Relaxed structures from a DFT study of these cases:
- pseudomorphic Pd on bare TiN(111), ending in Ti
- Pd (Fm-3m)

They can include metastable forms and reference structures, such as a clean host or a free molecule. Learned potentials proposed many of the starting structures, and made any amorphous part.

Whole layers (N3OPdTi4), relaxed in r2SCAN+rVV10 with the first 4 atoms held:
9
Lattice="2.5869 -1.4935 0 0 2.9871 0 0 0 30.2" pbc="T T F"
O 0 0 2
Ti 1.725 0 2.95
N 0.862 1.494 4.169
Ti 0 0 5.389
N 1.724 0 6.622
Ti 0.862 1.494 7.86
N 0 0 9.076
Ti 1.724 0 10.22
Pd 0.862 1.494 12.219

Whole layers (N3OPdTi4), relaxed in r2SCAN+rVV10 with the first 4 atoms held:
9
Lattice="2.5869 -1.4935 0 0 2.9871 0 0 0 30.2" pbc="T T F"
O 0 0 2
Ti 1.725 0 2.95
N 0.862 1.494 4.169
Ti 0 0 5.389
N 1.725 0 6.625
Ti 0.862 1.494 7.858
N 0 0 9.082
Ti 1.725 0 10.204
Pd 1.725 0 12.488

Whole layers (N3OPdTi4), relaxed in r2SCAN+rVV10 with the first 4 atoms held:
9
Lattice="2.5869 -1.4935 0 0 2.9871 0 0 0 30.2" pbc="T T F"
O 0 0 2
Ti 1.725 0 2.95
N 0.862 1.494 4.169
Ti 0 0 5.389
N 1.724 0 6.626
Ti 0.863 1.493 7.866
N 0 0 9.063
Ti 1.724 0 10.231
Pd 0 0 12.234

Whole layers (N3OPdTi4), relaxed in PBEsol with the first 4 atoms held:
9
Lattice="2.5869 -1.4935 0 0 2.9871 0 0 0 30.2" pbc="T T F"
O 0 0 2
Ti 1.725 0 2.95
N 0.862 1.494 4.169
Ti 0 0 5.389
N 1.725 0 6.608
Ti 0.862 1.494 7.835
N 0 0 9.048
Ti 1.725 0 10.171
Pd 0.862 1.493 12.165

Whole layers (N3OPdTi4), relaxed in rev-vdW-DF2 with the first 4 atoms held:
9
Lattice="2.5869 -1.4935 0 0 2.9871 0 0 0 30.2" pbc="T T F"
O 0 0 2
Ti 1.725 0 2.95
N 0.862 1.494 4.169
Ti 0 0 5.389
N 1.725 0 6.626
Ti 0.862 1.494 7.864
N 0 0 9.088
Ti 1.725 0 10.229
Pd 0.862 1.493 12.244

Whole layers (N3OPdTi4), relaxed in RPBE with the first 4 atoms held:
9
Lattice="2.5869 -1.4935 0 0 2.9871 0 0 0 30.2" pbc="T T F"
O 0 0 2
Ti 1.725 0 2.95
N 0.862 1.494 4.169
Ti 0 0 5.389
N 1.725 0 6.657
Ti 0.862 1.494 7.914
N 0 0 9.155
Ti 1.725 0 10.317
Pd 0.862 1.494 12.389

Whole layers (N3OPd2Ti4), relaxed in r2SCAN+rVV10 with the first 4 atoms held:
10
Lattice="2.5869 -1.4935 0 0 2.9871 0 0 0 30.2" pbc="T T F"
O 0 0 2
Ti 1.725 0 2.95
N 0.862 1.494 4.169
Ti 0 0 5.389
N 1.725 0 6.619
Ti 0.862 1.493 7.851
N 0 0 9.069
Ti 1.725 0 10.223
Pd 0.862 1.494 12.239
Pd 1.724 0.002 14.395

Whole layers (N3OPd2Ti4), relaxed in r2SCAN+rVV10 with the first 4 atoms held:
10
Lattice="2.5869 -1.4935 0 0 2.9871 0 0 0 30.2" pbc="T T F"
O 0 0 2
Ti 1.725 0 2.95
N 0.862 1.494 4.169
Ti 0 0 5.389
N 1.725 0 6.625
Ti 0.862 1.494 7.876
N 0 0 9.061
Ti 1.725 0 10.23
Pd 2.587 1.493 12.263
Pd 0.863 1.495 14.45

Whole layers (N3OPd2Ti4), relaxed in r2SCAN+rVV10 with the first 4 atoms held:
10
Lattice="2.5869 -1.4935 0 0 2.9871 0 0 0 30.2" pbc="T T F"
O 0 0 2
Ti 1.725 0 2.95
N 0.862 1.494 4.169
Ti 0 0 5.389
N 1.725 0 6.625
Ti 0.863 1.493 7.875
N 0 0 9.059
Ti 1.725 0 10.228
Pd 0.001 2.986 12.253
Pd 1.725 0 14.409

Whole layers (N3OPd2Ti4), relaxed in r2SCAN+rVV10 with the first 4 atoms held:
10
Lattice="2.5869 -1.4935 0 0 2.9871 0 0 0 30.2" pbc="T T F"
O 0 0 2
Ti 1.725 0 2.95
N 0.862 1.494 4.169
Ti 0 0 5.389
N 1.724 0 6.619
Ti 0.862 1.494 7.853
N 0 0 9.072
Ti 1.725 0 10.224
Pd 0.862 1.494 12.246
Pd 2.586 -1.492 14.437

Whole layers (N3OPd2Ti4), relaxed in PBEsol with the first 4 atoms held:
10
Lattice="2.5869 -1.4935 0 0 2.9871 0 0 0 30.2" pbc="T T F"
O 0 0 2
Ti 1.725 0 2.95
N 0.862 1.494 4.169
Ti 0 0 5.389
N 1.725 0 6.605
Ti 0.862 1.494 7.826
N 0 0 9.041
Ti 1.725 0 10.173
Pd 0.862 1.494 12.191
Pd 1.725 0 14.322

Whole layers (N3OPd2Ti4), relaxed in rev-vdW-DF2 with the first 4 atoms held:
10
Lattice="2.5869 -1.4935 0 0 2.9871 0 0 0 30.2" pbc="T T F"
O 0 0 2
Ti 1.725 0 2.95
N 0.862 1.494 4.169
Ti 0 0 5.389
N 1.725 0 6.624
Ti 0.862 1.494 7.858
N 0 0 9.082
Ti 1.725 0 10.232
Pd 0.862 1.494 12.267
Pd 1.725 0 14.449

Whole layers (N3OPd2Ti4), relaxed in RPBE with the first 4 atoms held:
10
Lattice="2.5869 -1.4935 0 0 2.9871 0 0 0 30.2" pbc="T T F"
O 0 0 2
Ti 1.725 0 2.95
N 0.862 1.494 4.169
Ti 0 0 5.389
N 1.725 0 6.654
Ti 0.862 1.494 7.91
N 0 0 9.151
Ti 1.725 0 10.319
Pd 0.862 1.494 12.408
Pd 1.725 0 14.666

Whole layers (N3OPd3Ti4, net moment 0.6 μB), relaxed in r2SCAN+rVV10 with the first 4 atoms held:
11
Lattice="2.5869 -1.4935 0 0 2.9871 0 0 0 30.2" pbc="T T F"
O 0 0 2
Ti 1.725 0 2.95
N 0.862 1.494 4.169
Ti 0 0 5.389
N 1.725 0 6.62
Ti 0.862 1.494 7.855
N 0 0 9.07
Ti 1.725 0 10.221
Pd 0.862 1.494 12.255
Pd 1.725 0 14.412
Pd 0 0 16.497

Whole layers (N3OPd3Ti4, net moment 0.5 μB), relaxed in r2SCAN+rVV10 with the first 4 atoms held:
11
Lattice="2.5869 -1.4935 0 0 2.9871 0 0 0 30.2" pbc="T T F"
O 0 0 2
Ti 1.725 0 2.95
N 0.862 1.494 4.169
Ti 0 0 5.389
N 1.725 0 6.621
Ti 0.862 1.494 7.856
N 0 0 9.072
Ti 1.725 0 10.223
Pd 0.862 1.494 12.254
Pd 1.725 0 14.403
Pd 0.861 1.497 16.472

Whole layers (N3OPd3Ti4, net moment 0.7 μB), relaxed in r2SCAN+rVV10 with the first 4 atoms held:
11
Lattice="2.5869 -1.4935 0 0 2.9871 0 0 0 30.2" pbc="T T F"
O 0 0 2
Ti 1.725 0 2.95
N 0.862 1.494 4.169
Ti 0 0 5.389
N 1.725 0 6.62
Ti 0.862 1.494 7.856
N 0 0 9.072
Ti 1.725 0 10.222
Pd 0.862 1.494 12.265
Pd 0 0 14.465
Pd 1.725 0 16.541

Whole layers (N3OPd3Ti4, net moment 0.6 μB), relaxed in r2SCAN+rVV10 with the first 4 atoms held:
11
Lattice="2.5869 -1.4935 0 0 2.9871 0 0 0 30.2" pbc="T T F"
O 0 0 2
Ti 1.725 0 2.95
N 0.862 1.494 4.169
Ti 0 0 5.389
N 1.724 0 6.621
Ti 0.862 1.494 7.857
N 2.586 -1.493 9.074
Ti 1.723 0.002 10.223
Pd 0.867 1.486 12.265
Pd 0 0 14.459
Pd 0.862 1.494 16.53

Whole layers (N3OPd3Ti4, net moment 0.6 μB), relaxed in r2SCAN+rVV10 with the first 4 atoms held:
11
Lattice="2.5869 -1.4935 0 0 2.9871 0 0 0 30.2" pbc="T T F"
O 0 0 2
Ti 1.725 0 2.95
N 0.862 1.494 4.169
Ti 0 0 5.389
N 1.725 0 6.624
Ti 0.862 1.494 7.873
N 0 0 9.058
Ti 1.725 0 10.228
Pd 0 0 12.271
Pd 1.725 0 14.429
Pd 0.862 1.493 16.516

Whole layers (N3OPd3Ti4, net moment 0.5 μB), relaxed in r2SCAN+rVV10 with the first 4 atoms held:
11
Lattice="2.5869 -1.4935 0 0 2.9871 0 0 0 30.2" pbc="T T F"
O 0 0 2
Ti 1.725 0 2.95
N 0.862 1.494 4.169
Ti 0 0 5.389
N 1.725 0 6.624
Ti 0.862 1.493 7.872
N 0 0 9.058
Ti 1.725 0 10.226
Pd 0.001 2.986 12.265
Pd 1.725 -0.001 14.416
Pd 0.004 2.981 16.49

Whole layers (N3OPd3Ti4, net moment 0.7 μB), relaxed in r2SCAN+rVV10 with the first 4 atoms held:
11
Lattice="2.5869 -1.4935 0 0 2.9871 0 0 0 30.2" pbc="T T F"
O 0 0 2
Ti 1.725 0 2.95
N 0.862 1.494 4.169
Ti 0 0 5.389
N 1.725 0 6.625
Ti 0.862 1.494 7.875
N 0 0 9.061
Ti 1.725 0 10.23
Pd 0 0 12.286
Pd 0.862 1.494 14.481
Pd 1.725 0 16.558

Whole layers (N3OPd3Ti4, net moment 0.6 μB), relaxed in r2SCAN+rVV10 with the first 4 atoms held:
11
Lattice="2.5869 -1.4935 0 0 2.9871 0 0 0 30.2" pbc="T T F"
O 0 0 2
Ti 1.725 0 2.95
N 0.862 1.494 4.169
Ti 0 0 5.389
N 1.725 0 6.625
Ti 0.863 1.493 7.873
N 0 2.987 9.062
Ti 1.725 0 10.228
Pd 2.582 -1.485 12.282
Pd 0.861 1.497 14.47
Pd 2.583 -1.487 16.54

Whole layers (N3OPd3Ti4), relaxed in PBEsol with the first 4 atoms held:
11
Lattice="2.5869 -1.4935 0 0 2.9871 0 0 0 30.2" pbc="T T F"
O 0 0 2
Ti 1.725 0 2.95
N 0.862 1.494 4.169
Ti 0 0 5.389
N 1.725 0 6.607
Ti 0.862 1.494 7.83
N 0 0 9.044
Ti 1.725 0 10.174
Pd 0.862 1.493 12.207
Pd 1.725 0 14.329
Pd 0.862 1.494 16.382

Whole layers (N3OPd3Ti4), relaxed in rev-vdW-DF2 with the first 4 atoms held:
11
Lattice="2.5869 -1.4935 0 0 2.9871 0 0 0 30.2" pbc="T T F"
O 0 0 2
Ti 1.725 0 2.95
N 0.862 1.494 4.169
Ti 0 0 5.389
N 1.725 0 6.625
Ti 0.862 1.494 7.86
N 0 0 9.084
Ti 1.725 0 10.232
Pd 0.862 1.493 12.28
Pd 1.725 0 14.452
Pd 0.862 1.494 16.562

Whole layers (N3OPd3Ti4, net moment 0.2 μB), relaxed in RPBE with the first 4 atoms held:
11
Lattice="2.5869 -1.4935 0 0 2.9871 0 0 0 30.2" pbc="T T F"
O 0 0 2
Ti 1.725 0 2.95
N 0.862 1.494 4.169
Ti 0 0 5.389
N 1.725 0 6.655
Ti 0.862 1.494 7.912
N 0 0 9.151
Ti 1.725 0 10.32
Pd 0.862 1.493 12.419
Pd 1.725 0 14.671
Pd 0.862 1.494 16.863
